Relaxed point defects in Mg10Sb2Te7 (I-4m2)

Each is one defect in a periodic cell, named by the atoms that it adds and removes. Nearby atoms may have rearranged, and its site needn't be the most stable one. Unless it was free, the lattice is the bulk crystal's, which may come from another functional.

One interstitial Te atom (Mg50Sb10Te36, charge -1, atomic moments summing to 0.5 μB), loosely relaxed in r2SCAN+rVV10:
96
Lattice="-4.5924 -9.1849 0 -9.1849 4.5924 0 -6.8887 -2.2962 -29.0364" pbc="T T T"
Mg -13.793 -9.081 -29.033
Mg -18.341 -4.375 -28.969
Mg -15.999 -2.07 -28.967
Mg -11.528 -6.688 -28.897
Mg -9.185 -4.352 -28.792
Sb -11.826 -4.294 -27.497
Sb -11.571 0.139 -27.476
Sb -15.703 0.285 -27.509
Sb -11.499 -9.095 -27.355
Sb -15.975 -4.497 -27.414
Te -9.134 -5.542 -25.912
Mg -16.044 -6.821 -25.706
Mg -11.545 -2.152 -25.716
Mg -6.893 -2.224 -25.645
Mg -11.221 -7.223 -25.261
Mg -16.284 -2.662 -25.277
Te -13.748 -6.936 -24.078
Te -9.233 -2.18 -24.073
Te -13.741 2.104 -24.059
Te -13.802 -2.406 -24.034
Te -9.166 -7.568 -23.314
Mg -9.184 -4.78 -22.883
Mg -13.807 -0.155 -22.453
Mg -13.735 -4.693 -22.448
Mg -9.207 0.007 -22.419
Mg -18.356 -5.281 -21.972
Te -11.375 -4.716 -20.976
Te -6.983 -4.711 -20.974
Te -11.511 -0.117 -20.834
Te -11.607 -9.423 -20.687
Te -15.921 -4.856 -20.69
Mg -11.426 -6.988 -19.355
Mg -16.098 -2.407 -19.381
Mg -11.475 -2.468 -19.35
Mg -6.996 -2.561 -19.219
Mg -15.997 -7.117 -19.131
Te -13.791 -2.402 -17.758
Te -9.162 -6.998 -17.71
Te -13.81 2.154 -17.695
Te -13.667 -7.019 -17.635
Te -9.263 -2.452 -17.623
Mg -9.196 -9.302 -16.149
Mg -13.782 -4.673 -16.146
Mg -9.212 -4.743 -16.076
Mg -13.776 -0.141 -16.131
Mg -9.154 -0.132 -16.086
Te -16.08 -4.66 -14.553
Te -11.514 -4.653 -14.503
Te -6.885 -4.673 -14.526
Te -11.482 -0.062 -14.532
Te -6.863 -0.079 -14.501
Mg -11.485 2.242 -12.957
Mg -11.497 -6.951 -12.934
Mg -6.89 -6.963 -12.948
Mg -6.879 -2.377 -12.933
Mg -11.479 -2.346 -12.937
Te -9.188 -6.883 -11.367
Te -13.78 -2.307 -11.359
Te -9.181 -2.305 -11.356
Te -4.584 -2.3 -11.354
Te -9.199 2.281 -11.354
Mg -13.777 -4.597 -9.766
Mg -9.188 -4.591 -9.756
Mg -4.595 -4.594 -9.768
Mg -9.188 -0.007 -9.758
Mg -4.592 0.016 -9.775
Te -6.891 -9.106 -8.199
Te -11.486 -4.557 -8.185
Te -6.888 -4.514 -8.191
Te -11.487 0.041 -8.194
Te -6.882 0.059 -8.196
Mg -11.493 -6.842 -6.568
Mg -6.868 -6.801 -6.588
Mg -11.487 -2.253 -6.589
Mg -6.87 -2.213 -6.575
Mg -11.504 2.367 -6.626
Te -9.173 -6.783 -5.039
Te -4.582 -6.751 -5.006
Te -4.574 -2.231 -5.005
Te -9.183 -2.146 -5.046
Te -9.23 2.423 -5.049
Mg -9.115 -4.455 -3.478
Mg -4.541 0.098 -3.452
Mg -13.806 -4.471 -3.433
Mg -9.349 0.15 -3.42
Mg -4.511 -4.487 -3.329
Sb -11.417 -4.196 -1.88
Sb -6.965 0.232 -1.948
Sb -6.862 -4.528 -1.755
Sb -2.292 0.116 -1.702
Sb -11.487 0.264 -1.546
Mg -6.97 -2.088 -0.354
Mg -6.814 2.582 -0.414
Mg -4.708 0.162 -0.154
Mg -13.684 -4.404 -0.122
Mg -9.175 -4.435 -0.077

One interstitial Sb atom (Mg50Sb11Te35, charge +1), relaxed in r2SCAN+rVV10:
96
Lattice="-4.5924 -9.1849 0 -9.1849 4.5924 0 -6.8887 -2.2962 -29.0364" pbc="T T T"
Mg -11.484 -11.35 -28.989
Mg -16.099 -6.797 -29.029
Mg -18.322 -4.433 -28.891
Mg -13.854 -9.081 -28.827
Sb -15.86 -4.462 -27.36
Sb -11.499 -9.05 -27.256
Sb -15.853 0.078 -27.28
Sb -11.707 0.072 -27.343
Sb -9.206 -5.896 -27.237
Sb -11.75 -4.531 -27.249
Mg -16.071 -6.794 -25.619
Mg -11.53 -2.17 -25.557
Mg -6.844 -2.171 -25.532
Mg -16.157 -2.321 -25.402
Mg -11.373 -6.891 -25.33
Te -9.192 -2.357 -24.07
Te -18.329 -6.876 -23.992
Te -13.806 -6.915 -24.007
Te -13.788 -2.307 -23.963
Te -9.151 -7.027 -23.634
Mg -13.782 -4.629 -22.376
Mg -9.207 -0.06 -22.424
Mg -13.771 0 -22.385
Mg -9.172 -4.585 -22.313
Mg -9.172 -9.347 -22.161
Te -11.557 -9.257 -20.785
Te -11.495 -4.611 -20.812
Te -6.859 -4.589 -20.8
Te -11.476 -0.041 -20.832
Te -16.008 -4.666 -20.732
Mg -16.031 -6.972 -19.176
Mg -11.486 -6.927 -19.236
Mg -16.065 -2.315 -19.222
Mg -11.495 -2.323 -19.213
Mg -6.906 -2.336 -19.159
Te -9.187 -6.925 -17.677
Te -13.745 -6.94 -17.621
Te -13.78 -2.319 -17.643
Te -9.211 -2.343 -17.628
Te -13.762 2.262 -17.648
Mg -9.173 -9.213 -16.075
Mg -13.775 -4.623 -16.068
Mg -9.197 -4.647 -16.065
Mg -13.776 -0.028 -16.055
Mg -9.172 -0.049 -16.042
Te -16.069 -4.616 -14.494
Te -11.486 -4.627 -14.488
Te -6.896 -4.626 -14.499
Te -11.478 -0.026 -14.487
Te -6.868 -0.038 -14.487
Mg -11.48 -6.922 -12.918
Mg -6.883 -6.915 -12.92
Mg -11.474 -2.327 -12.921
Mg -6.884 -2.334 -12.919
Mg -11.477 2.274 -12.922
Te -9.181 -6.903 -11.342
Te -13.77 -2.316 -11.341
Te -9.18 -2.306 -11.337
Te -4.587 -2.317 -11.34
Te -9.184 2.275 -11.338
Mg -13.784 -4.61 -9.778
Mg -9.179 -4.603 -9.782
Mg -4.564 -4.613 -9.78
Mg -9.182 -0.013 -9.767
Mg -4.603 -0.016 -9.785
Te -6.905 -9.205 -8.193
Te -11.481 -4.595 -8.199
Te -6.868 -4.598 -8.21
Te -11.467 0.003 -8.16
Te -6.887 0.013 -8.172
Mg -6.927 -6.895 -6.668
Mg -6.839 -2.306 -6.66
Mg -11.492 -6.868 -6.622
Mg -11.478 -2.309 -6.632
Mg -11.468 2.3 -6.608
Te -4.631 -6.916 -5.088
Te -9.139 -2.355 -5.089
Te -9.196 -6.843 -5.025
Te -4.577 -2.274 -4.998
Te -9.18 2.364 -4.986
Mg -4.661 -4.629 -3.557
Mg -9.15 -0.032 -3.624
Mg -4.546 0.052 -3.501
Mg -9.214 -4.57 -3.44
Mg -13.767 -4.523 -3.431
Sb -11.466 -0.207 -2.011
Sb -6.873 0.042 -1.841
Sb -6.908 -4.686 -1.72
Sb -11.501 -4.387 -1.682
Sb -2.299 0.227 -1.675
Mg -2.27 -2.337 -0.736
Mg -6.886 -2.288 -0.304
Mg -6.894 2.368 -0.309
Mg -4.527 -4.572 -0.125
Mg -9.205 0.061 -0.15
Mg -4.628 0.05 -0.012

One interstitial Sb atom (Mg50Sb11Te35, charge +3), relaxed in r2SCAN+rVV10:
96
Lattice="-4.5924 -9.1849 0 -9.1849 4.5924 0 -6.8887 -2.2962 -29.0364" pbc="T T T"
Mg -13.872 -9.138 -28.915
Mg -18.32 -4.598 -28.939
Sb -11.524 -9.12 -27.252
Sb -11.579 -4.681 -27.317
Sb -15.849 -4.527 -27.328
Sb -16.02 -0.04 -27.326
Sb -11.633 0.008 -27.312
Sb -9.185 -6.553 -27.182
Mg -16.111 -6.876 -25.587
Mg -11.427 -2.257 -25.571
Mg -6.892 -2.276 -25.54
Mg -11.78 -6.951 -25.378
Mg -15.748 -2.353 -25.44
Te -18.383 -6.91 -24.057
Te -9.16 -6.838 -24.114
Te -9.165 -2.268 -24.046
Te -13.971 -6.879 -23.863
Te -13.587 -2.303 -23.875
Mg -9.189 -9.281 -22.379
Mg -9.171 -4.494 -22.361
Mg -13.737 0.045 -22.311
Mg -9.229 -0.039 -22.298
Mg -13.765 -4.588 -22.236
Te -11.47 -9.16 -20.876
Te -6.886 -4.594 -20.864
Te -11.427 -4.625 -20.815
Te -16.119 -4.539 -20.835
Te -11.486 0.002 -20.759
Mg -16.08 -6.851 -19.183
Mg -11.456 -6.908 -19.168
Mg -16.094 -2.262 -19.171
Mg -11.476 -2.318 -19.169
Mg -6.884 -2.285 -19.226
Te -13.773 -6.873 -17.675
Te -13.783 -2.308 -17.666
Te -9.163 -2.288 -17.671
Te -13.791 2.301 -17.673
Te -9.181 -6.886 -17.624
Mg -13.775 0 -16.067
Mg -9.188 0.011 -16.065
Mg -9.187 -9.196 -16.039
Mg -13.778 -4.592 -16.045
Mg -9.177 -4.573 -16.045
Te -16.072 -4.596 -14.492
Te -11.478 -4.584 -14.499
Te -6.877 -4.589 -14.499
Te -11.482 0.003 -14.508
Te -6.899 0.006 -14.499
Mg -11.477 -6.883 -12.926
Mg -6.89 -6.886 -12.925
Mg -11.486 -2.289 -12.926
Mg -6.889 -2.293 -12.927
Mg -11.478 2.292 -12.922
Te -9.184 -6.889 -11.335
Te -13.78 -2.289 -11.337
Te -9.187 -2.301 -11.345
Te -4.592 -2.284 -11.341
Te -9.18 2.296 -11.34
Mg -13.782 -4.59 -9.802
Mg -9.191 -4.592 -9.796
Mg -4.596 -4.58 -9.804
Mg -9.176 -0.005 -9.807
Mg -4.59 0.004 -9.786
Te -6.883 -9.179 -8.163
Te -11.49 -4.59 -8.178
Te -6.889 -4.574 -8.18
Te -11.476 0.009 -8.193
Te -6.892 -0.008 -8.166
Mg -11.505 -6.889 -6.669
Mg -6.88 -6.867 -6.67
Mg -11.484 -2.283 -6.684
Mg -11.467 2.291 -6.669
Mg -6.885 -2.296 -6.641
Te -9.196 -6.862 -5.048
Te -4.578 -6.874 -5.01
Te -9.206 -2.295 -5.002
Te -4.564 -2.3 -4.997
Te -9.195 2.322 -4.972
Mg -4.521 0.031 -3.581
Mg -13.753 -4.557 -3.497
Mg -9.271 -4.597 -3.525
Mg -4.67 -4.592 -3.524
Mg -9.125 0 -3.544
Sb -6.975 -4.705 -1.764
Sb -6.795 0.009 -1.809
Sb -11.51 -4.506 -1.652
Sb -11.474 -0.056 -1.654
Sb -2.289 0.189 -1.708
Mg -2.285 -2.184 -0.361
Mg -6.868 -2.343 -0.294
Mg -6.862 2.301 -0.186
Mg -4.729 -4.675 -0.135
Mg -9.018 -0.024 -0.127
Mg -4.617 -9.102 -0.008
Mg -9.199 -4.587 0.001
Mg -4.587 0.042 -0.023

One interstitial Sb atom (Mg50Sb11Te35, charge -1), loosely relaxed in r2SCAN+rVV10:
96
Lattice="-4.5924 -9.1849 0 -9.1849 4.5924 0 -6.8887 -2.2962 -29.0364" pbc="T T T"
Mg -9.186 -4.591 -28.928
Mg -11.49 -11.11 -28.786
Mg -11.47 -7.253 -28.792
Sb -15.841 -4.571 -27.421
Sb -11.723 -0.02 -27.42
Sb -11.467 -4.666 -27.33
Sb -16.089 0.076 -27.329
Sb -12.966 -9.181 -27.017
Sb -9.998 -9.188 -27.017
Mg -16.073 -6.888 -25.667
Mg -11.418 -2.343 -25.651
Mg -16.131 -2.246 -25.651
Mg -11.511 -7.021 -25.618
Mg -6.871 -2.161 -25.618
Te -13.776 -2.3 -24.086
Te -18.332 -6.949 -23.965
Te -13.822 -6.825 -23.955
Te -9.19 -6.837 -23.949
Te -9.183 -2.357 -23.936
Mg -9.164 -9.192 -22.475
Mg -9.203 0.005 -22.472
Mg -13.802 -4.531 -22.431
Mg -13.753 -0.062 -22.439
Mg -9.186 -4.6 -22.339
Te -11.479 -9.192 -20.875
Te -16.088 -4.573 -20.819
Te -11.518 -4.589 -20.805
Te -6.85 -4.605 -20.807
Te -11.468 -0.026 -20.824
Mg -16.072 -6.893 -19.298
Mg -11.495 -6.911 -19.29
Mg -6.872 -2.286 -19.29
Mg -16.079 -2.297 -19.242
Mg -11.473 -2.302 -19.245
Te -13.784 -6.9 -17.681
Te -9.205 -6.891 -17.671
Te -13.774 -2.302 -17.653
Te -9.162 -2.299 -17.67
Te -13.766 2.297 -17.68
Mg -9.184 -9.189 -16.105
Mg -13.776 -4.608 -16.102
Mg -9.183 -4.595 -16.1
Mg -13.777 0.005 -16.102
Mg -9.184 -0.003 -16.102
Te -16.075 -4.594 -14.512
Te -11.48 -4.598 -14.509
Te -6.887 -4.593 -14.508
Te -11.481 -0.003 -14.51
Te -6.887 -0.004 -14.511
Mg -11.477 -6.894 -12.928
Mg -6.884 -6.891 -12.929
Mg -11.483 -2.299 -12.93
Mg -6.893 -2.296 -12.927
Mg -11.481 2.295 -12.931
Te -4.593 -2.294 -11.353
Te -9.184 2.29 -11.352
Te -9.181 -6.891 -11.348
Te -13.776 -2.297 -11.345
Te -9.189 -2.295 -11.346
Mg -13.773 -4.599 -9.76
Mg -9.185 -4.593 -9.758
Mg -4.595 -4.588 -9.758
Mg -9.19 0 -9.751
Mg -4.587 -0.001 -9.753
Te -6.878 -9.186 -8.186
Te -11.48 -4.594 -8.188
Te -6.891 -4.59 -8.188
Te -11.489 0.003 -8.183
Te -6.888 0.003 -8.192
Mg -11.473 -6.889 -6.585
Mg -6.87 -6.888 -6.589
Mg -11.494 -2.297 -6.587
Mg -6.894 -2.291 -6.587
Mg -11.481 2.297 -6.574
Te -9.167 -6.899 -5.041
Te -4.59 -6.886 -4.999
Te -9.198 -2.281 -5.038
Te -4.602 -2.287 -5.03
Te -9.175 2.297 -5.031
Mg -9.181 -4.592 -3.457
Mg -13.808 -4.604 -3.41
Mg -4.564 -4.575 -3.412
Mg -9.194 0.001 -3.418
Mg -4.582 0.007 -3.414
Sb -11.495 -4.653 -1.815
Sb -6.871 -4.531 -1.804
Sb -6.891 0.001 -1.758
Sb -11.477 0.152 -1.754
Sb -2.299 -0.144 -1.746
Mg -7.187 -6.916 -0.471
Mg -11.189 -2.265 -0.481
Mg -6.756 -2.322 -0.092
Mg -7.027 2.327 -0.097
Mg -9.189 -4.591 -0.05
Mg -4.623 -0.073 -0.006
Mg -9.159 0.076 -0.008

One interstitial Sb atom (Mg50Sb11Te35, charge -3), loosely relaxed in r2SCAN+rVV10:
96
Lattice="-4.5924 -9.1849 0 -9.1849 4.5924 0 -6.8887 -2.2962 -29.0364" pbc="T T T"
Mg -13.761 -9.207 -28.959
Mg -20.594 -6.866 -29.018
Mg -9.197 -4.574 -28.963
Mg -11.548 -2.325 -29.018
Mg -11.478 -6.892 -28.932
Sb -16.072 -4.594 -27.498
Sb -15.991 0.01 -27.425
Sb -11.56 -0.018 -27.424
Sb -11.443 -9.198 -27.318
Sb -11.512 -4.587 -27.317
Mg -16.643 -6.829 -25.759
Mg -15.495 -2.362 -25.759
Mg -7.043 -2.358 -25.559
Mg -11.319 -2.243 -25.557
Mg -11.474 -6.893 -25.312
Te -14.3 -6.925 -24.545
Te -8.651 -6.861 -24.539
Te -18.635 -6.816 -23.914
Te -13.504 -2.376 -23.913
Te -9.18 -2.299 -23.87
Mg -13.481 -8.918 -22.486
Mg -9.433 -8.863 -22.473
Sb -11.477 -6.892 -22.54
Mg -13.521 -4.921 -22.474
Mg -9.471 -4.865 -22.486
Mg -13.772 -0.002 -22.401
Te -16.07 -4.595 -21.046
Te -6.98 -4.77 -20.927
Te -11.38 0.175 -20.925
Te -11.472 -9.666 -20.451
Te -11.482 -4.115 -20.451
Mg -11.479 -6.89 -19.699
Mg -16.095 -6.769 -19.363
Mg -16.049 -2.419 -19.363
Mg -6.941 -2.723 -19.072
Mg -11.425 -1.872 -19.072
Te -13.732 -6.855 -17.785
Te -9.228 -6.92 -17.784
Te -13.835 -2.202 -17.588
Te -13.717 2.199 -17.588
Te -9.183 -2.295 -17.411
Mg -9.209 -9.182 -16.221
Mg -13.752 -4.596 -16.219
Mg -9.256 -4.711 -16.129
Mg -9.111 0.122 -16.131
Mg -13.775 -0.001 -15.969
Te -16.073 -4.589 -14.563
Te -11.527 -4.628 -14.467
Te -11.413 0.009 -14.45
Te -6.842 0.033 -14.469
Te -6.952 -4.601 -14.45
Mg -6.882 -6.924 -12.96
Mg -11.453 -2.311 -12.951
Mg -6.917 -2.281 -12.951
Mg -11.49 2.335 -12.964
Mg -11.482 -6.891 -12.893
Te -9.164 -6.895 -11.312
Te -13.766 -2.302 -11.343
Te -9.184 -2.296 -11.3
Te -4.603 -2.291 -11.345
Te -9.21 2.299 -11.315
Mg -13.773 -4.587 -9.753
Mg -4.593 -4.592 -9.776
Mg -4.596 -0.008 -9.752
Mg -9.168 -4.6 -9.74
Mg -9.204 0.008 -9.739
Te -6.888 -9.184 -8.17
Te -11.476 -4.611 -8.167
Te -6.871 -4.587 -8.161
Te -11.501 -0.004 -8.158
Te -6.892 0.017 -8.169
Mg -6.886 -6.89 -6.565
Mg -11.49 -2.315 -6.573
Mg -6.878 -2.277 -6.573
Mg -11.485 2.299 -6.564
Mg -11.481 -6.889 -6.537
Te -9.173 -6.885 -4.995
Te -4.593 -6.904 -5.01
Te -9.184 -2.295 -5.034
Te -4.591 -2.28 -5.007
Te -9.199 2.293 -4.997
Mg -13.802 -4.599 -3.358
Mg -9.13 -4.572 -3.387
Mg -4.592 -4.592 -3.398
Mg -9.235 -0.019 -3.387
Mg -4.566 0.008 -3.356
Sb -11.449 -4.548 -1.793
Sb -6.918 -0.051 -1.79
Sb -6.836 -4.662 -1.729
Sb -2.295 0 -1.671
Sb -11.53 0.066 -1.733
Mg -6.887 2.293 -0.161
Mg -11.492 -2.26 -0.063
Mg -6.873 -2.339 -0.059
Mg -9.138 -4.61 -0.041
Mg -9.229 0.013 -0.043

One interstitial Sb atom (Mg50Sb11Te35, charge +2, atomic moments summing to 0.5 μB), relaxed in r2SCAN+rVV10:
96
Lattice="-4.5924 -9.1849 0 -9.1849 4.5924 0 -6.8887 -2.2962 -29.0364" pbc="T T T"
Mg -11.505 -11.34 -29.017
Mg -16.097 -6.827 -29.032
Mg -13.876 -9.097 -28.816
Mg -18.311 -4.479 -28.84
Sb -11.662 -4.593 -27.299
Sb -15.816 -4.504 -27.348
Sb -15.925 0.033 -27.33
Sb -11.721 0.049 -27.335
Sb -11.517 -9.085 -27.239
Sb -9.189 -6.095 -27.224
Mg -16.094 -6.831 -25.603
Mg -11.483 -2.19 -25.565
Mg -6.873 -2.213 -25.525
Mg -15.969 -2.369 -25.411
Mg -11.554 -6.936 -25.325
Te -9.188 -2.337 -24.056
Te -18.358 -6.887 -24.02
Te -13.886 -6.907 -23.941
Te -13.695 -2.314 -23.93
Te -9.147 -6.94 -23.836
Mg -9.216 -0.062 -22.366
Mg -13.756 0.017 -22.353
Mg -9.181 -9.288 -22.267
Mg -13.775 -4.617 -22.309
Mg -9.171 -4.567 -22.316
Te -11.517 -9.224 -20.823
Te -16.061 -4.614 -20.777
Te -11.471 -4.622 -20.805
Te -6.864 -4.594 -20.821
Te -11.48 -0.032 -20.803
Mg -16.056 -6.925 -19.183
Mg -11.478 -6.926 -19.202
Mg -16.072 -2.299 -19.195
Mg -11.487 -2.326 -19.189
Mg -6.889 -2.318 -19.183
Te -9.185 -6.915 -17.658
Te -13.77 2.273 -17.652
Te -13.763 -6.92 -17.644
Te -13.78 -2.32 -17.649
Te -9.188 -2.325 -17.648
Mg -9.178 -9.21 -16.058
Mg -13.776 -4.619 -16.058
Mg -9.188 -4.623 -16.057
Mg -13.773 -0.023 -16.057
Mg -9.178 -0.031 -16.051
Te -16.069 -4.614 -14.492
Te -11.483 -4.617 -14.492
Te -6.887 -4.617 -14.498
Te -11.478 -0.021 -14.492
Te -6.88 -0.027 -14.49
Mg -11.477 -6.913 -12.92
Mg -6.885 -6.909 -12.922
Mg -11.478 -2.319 -12.923
Mg -6.885 -2.324 -12.921
Mg -11.478 2.276 -12.921
Te -9.181 -6.903 -11.335
Te -13.773 -2.308 -11.337
Te -9.182 -2.307 -11.339
Te -4.589 -2.306 -11.335
Te -9.182 2.282 -11.338
Mg -13.787 -4.604 -9.789
Mg -9.183 -4.603 -9.789
Mg -4.576 -4.603 -9.789
Mg -9.178 -0.013 -9.786
Mg -4.599 -0.011 -9.781
Te -6.896 -9.191 -8.173
Te -11.486 -4.593 -8.193
Te -6.877 -4.581 -8.195
Te -11.468 0.008 -8.172
Te -6.892 0.007 -8.164
Mg -6.907 -6.876 -6.671
Mg -11.475 -2.299 -6.663
Mg -11.505 -6.873 -6.645
Mg -6.86 -2.298 -6.648
Mg -11.468 2.298 -6.633
Te -4.603 -6.885 -5.061
Te -9.202 -6.837 -5.04
Te -9.17 -2.328 -5.047
Te -4.571 -2.282 -4.991
Te -9.188 2.359 -4.97
Mg -9.146 -0.012 -3.597
Mg -4.536 0.056 -3.55
Mg -9.248 -4.578 -3.469
Mg -4.665 -4.609 -3.541
Mg -13.753 -4.518 -3.462
Sb -11.468 -0.161 -1.862
Sb -6.84 0.018 -1.841
Sb -6.938 -4.719 -1.737
Sb -11.511 -4.394 -1.655
Sb -2.299 0.266 -1.702
Mg -2.258 -2.247 -0.671
Mg -6.873 -2.327 -0.324
Mg -6.883 2.351 -0.309
Mg -4.623 -4.642 -0.128
Mg -9.105 0 -0.139
Mg -4.611 0.06 -0.027

One interstitial Sb atom (Mg50Sb11Te35, charge -2, atomic moments summing to 0.5 μB), relaxed in r2SCAN+rVV10:
96
Lattice="-4.5924 -9.1849 0 -9.1849 4.5924 0 -6.8887 -2.2962 -29.0364" pbc="T T T"
Mg -13.766 -9.197 -28.971
Mg -20.608 -6.875 -29.021
Mg -11.478 -6.892 -28.971
Mg -9.191 -4.586 -28.974
Mg -11.534 -2.315 -29.021
Sb -16.071 -4.595 -27.44
Sb -16.006 -0.004 -27.401
Sb -11.545 -0.005 -27.401
Sb -11.448 -9.195 -27.325
Sb -11.507 -4.589 -27.324
Mg -16.603 -6.85 -25.724
Mg -15.536 -2.341 -25.725
Mg -11.34 -2.253 -25.594
Mg -7.022 -2.347 -25.595
Mg -11.474 -6.891 -25.46
Te -14.265 -6.923 -24.417
Te -8.685 -6.857 -24.414
Te -18.633 -6.855 -23.926
Te -13.508 -2.339 -23.927
Te -9.18 -2.3 -23.93
Sb -11.477 -6.89 -22.728
Mg -13.522 -9.029 -22.477
Mg -9.411 -8.982 -22.47
Mg -13.546 -4.802 -22.468
Mg -9.431 -4.753 -22.475
Mg -13.773 -0.005 -22.371
Te -16.072 -4.597 -21.031
Te -6.976 -4.745 -20.906
Te -11.383 0.15 -20.907
Te -11.476 -9.623 -20.502
Te -11.478 -4.157 -20.502
Mg -11.48 -6.89 -19.701
Mg -16.078 -6.781 -19.34
Mg -16.068 -2.41 -19.341
Mg -6.926 -2.681 -19.062
Mg -11.441 -1.914 -19.063
Te -13.716 -6.856 -17.795
Te -9.245 -6.921 -17.794
Te -13.84 -2.217 -17.605
Te -13.713 2.213 -17.603
Te -9.184 -2.296 -17.445
Mg -9.207 -9.177 -16.201
Mg -13.753 -4.602 -16.199
Mg -9.251 -4.709 -16.123
Mg -9.119 0.116 -16.124
Mg -13.776 -0.003 -15.983
Te -16.073 -4.589 -14.565
Te -11.522 -4.626 -14.475
Te -6.947 -4.604 -14.467
Te -11.422 0.012 -14.467
Te -6.848 0.032 -14.479
Mg -6.881 -6.921 -12.954
Mg -6.916 -2.285 -12.95
Mg -11.491 2.332 -12.958
Mg -11.482 -6.891 -12.89
Mg -11.455 -2.307 -12.948
Te -9.164 -6.894 -11.316
Te -13.766 -2.302 -11.345
Te -9.184 -2.296 -11.307
Te -4.604 -2.291 -11.348
Te -9.209 2.299 -11.318
Mg -13.773 -4.588 -9.753
Mg -4.593 -4.591 -9.776
Mg -4.595 -0.008 -9.752
Mg -9.17 -4.598 -9.743
Mg -9.202 0.006 -9.741
Te -6.887 -9.186 -8.166
Te -11.476 -4.608 -8.163
Te -6.874 -4.586 -8.159
Te -11.499 -0.005 -8.156
Te -6.893 0.015 -8.165
Mg -6.884 -6.889 -6.572
Mg -11.489 -2.312 -6.574
Mg -6.877 -2.28 -6.575
Mg -11.482 2.297 -6.57
Mg -11.481 -6.889 -6.545
Te -9.173 -6.888 -4.99
Te -4.593 -6.898 -4.997
Te -9.182 -2.294 -5.02
Te -4.587 -2.283 -4.997
Te -9.195 2.299 -4.986
Mg -13.8 -4.592 -3.367
Mg -9.145 -4.578 -3.396
Mg -4.591 -4.591 -3.4
Mg -9.22 -0.012 -3.396
Mg -4.567 0.004 -3.368
Sb -11.456 -4.553 -1.76
Sb -6.91 -0.044 -1.76
Sb -6.851 -4.648 -1.719
Sb -11.514 0.049 -1.721
Sb -2.296 -0.001 -1.658
Mg -6.887 2.293 -0.13
Mg -9.147 -4.601 -0.032
Mg -11.484 -2.264 -0.043
Mg -6.88 -2.334 -0.043
Mg -9.218 0.003 -0.033

Te in place of one Mg atom (Mg49Sb10Te36, charge +2), relaxed in r2SCAN+rVV10:
95
Lattice="-4.5924 -9.1849 0 -9.1849 4.5924 0 -6.8887 -2.2962 -29.0364" pbc="T T T"
Mg -11.47 -6.867 -29.03
Mg -18.37 -4.571 -29.033
Mg -9.191 -4.607 -29.031
Mg -16.091 -2.311 -29.03
Te -6.892 -2.291 -29.021
Sb -16.083 -4.62 -27.356
Sb -11.48 -4.559 -27.355
Sb -11.484 0.002 -27.372
Sb -11.502 -9.12 -27.21
Sb -16.057 -0.058 -27.212
Mg -16.068 -6.904 -25.596
Mg -11.487 -2.276 -25.595
Mg -16.066 -2.534 -25.454
Mg -6.887 -2.295 -25.455
Mg -11.489 -6.641 -25.45
Te -18.335 -6.893 -24.023
Te -13.804 -6.893 -24.023
Te -9.184 -6.889 -24
Te -13.752 -2.291 -24.024
Te -9.219 -2.292 -24.025
Mg -9.19 -9.203 -22.372
Mg -13.777 -4.592 -22.386
Mg -9.178 -4.574 -22.374
Mg -13.772 0.004 -22.382
Mg -9.185 -0.005 -22.384
Te -11.484 -9.19 -20.851
Te -16.072 -4.588 -20.856
Te -11.482 -4.597 -20.856
Te -6.883 -4.59 -20.853
Te -11.478 -0.002 -20.852
Mg -16.071 -6.888 -19.24
Mg -11.481 -6.89 -19.237
Mg -16.073 -2.295 -19.236
Mg -11.48 -2.298 -19.237
Mg -6.888 -2.298 -19.23
Te -13.777 -6.887 -17.687
Te -9.185 -6.889 -17.687
Te -13.777 -2.296 -17.687
Te -9.186 -2.298 -17.682
Te -13.773 2.297 -17.687
Mg -9.184 -9.185 -16.09
Mg -13.778 -4.592 -16.089
Mg -9.185 -4.594 -16.088
Mg -13.775 0 -16.091
Mg -9.184 0.001 -16.091
Te -16.074 -4.591 -14.515
Te -11.482 -4.595 -14.516
Te -6.887 -4.593 -14.519
Te -11.48 0 -14.517
Te -6.888 -0.002 -14.518
Mg -11.481 -6.891 -12.944
Mg -6.889 -6.888 -12.944
Mg -11.482 -2.296 -12.943
Mg -6.891 -2.297 -12.945
Mg -11.48 2.295 -12.944
Te -4.594 -2.298 -11.353
Te -9.186 -6.89 -11.348
Te -13.779 -2.293 -11.347
Te -9.186 -2.295 -11.349
Te -9.184 2.291 -11.348
Mg -13.777 -4.594 -9.804
Mg -9.188 -4.592 -9.801
Mg -4.596 -4.59 -9.795
Mg -9.185 -0.002 -9.793
Mg -4.591 -0.003 -9.8
Te -6.885 -9.192 -8.184
Te -11.483 -4.586 -8.185
Te -6.897 -4.589 -8.18
Te -11.484 0 -8.18
Te -6.884 -0.001 -8.178
Mg -11.498 -6.881 -6.663
Mg -6.875 -6.895 -6.664
Mg -11.49 -2.295 -6.649
Mg -6.89 -2.295 -6.648
Mg -11.477 2.294 -6.648
Te -9.187 -6.886 -5.03
Te -4.597 -6.853 -5.015
Te -9.192 -2.279 -5.009
Te -4.591 -2.308 -5.006
Te -9.185 2.261 -5.015
Mg -13.78 -4.592 -3.578
Mg -8.948 -4.586 -3.572
Mg -4.838 0 -3.572
Mg -4.58 -4.584 -3.449
Mg -9.205 -0.007 -3.448
Sb -11.434 -4.569 -1.826
Sb -2.348 -0.018 -1.826
Sb -6.86 -4.596 -1.679
Sb -11.485 0.003 -1.689
Sb -6.924 0.011 -1.678
Mg -6.906 -6.88 -0.018
Mg -9.174 -4.597 -0.024
Mg -6.893 -2.293 0
Mg -4.609 0.009 -0.024
Mg -6.877 2.295 -0.02
